Relaxed structures from a DFT study of gaseous CuCl(thf); name: chloro(tetrahydrofuran)copper

They can include metastable forms and fragments. An ion may have rearranged or come apart. Learned potentials proposed many of the starting structures.

The neutral form of CuCl(thf) (4 C, 1 Cl, 1 Cu, 8 H and 1 O atoms, singlet), relaxed in ωB97X-D3(BJ):
15
pbc="F F F"
Cu 0.413 -0.553 2.708
Cl 0.92 -0.852 4.709
C -0.795 0.799 -1.096
C -0.027 -0.484 -1.499
C 0.67 -0.936 -0.21
O -0.046 -0.267 0.848
C -0.377 1.046 0.353
H -0.551 1.659 -1.735
H -1.881 0.635 -1.155
H 0.707 -0.297 -2.295
H -0.72 -1.256 -1.862
H 0.611 -2.014 -0.011
H 1.726 -0.619 -0.177
H -1.167 1.451 0.998
H 0.518 1.689 0.425

The cation of CuCl(thf) (4 C, 1 Cl, 1 Cu, 8 H and 1 O atoms, charge +1, doublet), relaxed in ωB97X-D3(BJ):
15
pbc="F F F"
Cu 0.629 -0.31 2.672
Cl 1.001 -0.571 4.649
C -0.842 0.659 -1.093
C 0.233 -0.364 -1.474
C 0.464 -1.114 -0.174
O 0.232 -0.091 0.873
C -0.407 1.111 0.289
H -0.893 1.505 -1.793
H -1.836 0.189 -1.052
H 1.157 0.138 -1.8
H -0.088 -1.042 -2.276
H -0.271 -1.915 -0.005
H 1.484 -1.497 -0.036
H -1.227 1.404 0.959
H 0.362 1.898 0.262

The anion of CuCl(thf) (4 C, 1 Cl, 1 Cu, 8 H and 1 O atoms, charge -1, doublet), relaxed in ωB97X-D3(BJ):
15
pbc="F F F"
Cu 1.544 0.527 -3.295
Cl 2.68 0.025 -1.449
C -0.73 -0.766 -0.368
C -0.744 0.776 -0.255
C 0.016 1.042 1.051
O -0.156 -0.136 1.839
C -0.004 -1.212 0.912
H -0.188 -1.097 -1.266
H -1.754 -1.171 -0.406
H -1.776 1.159 -0.193
H -0.248 1.25 -1.115
H 1.089 1.199 0.838
H -0.371 1.894 1.632
H 1.068 -1.374 0.698
H -0.427 -2.117 1.376
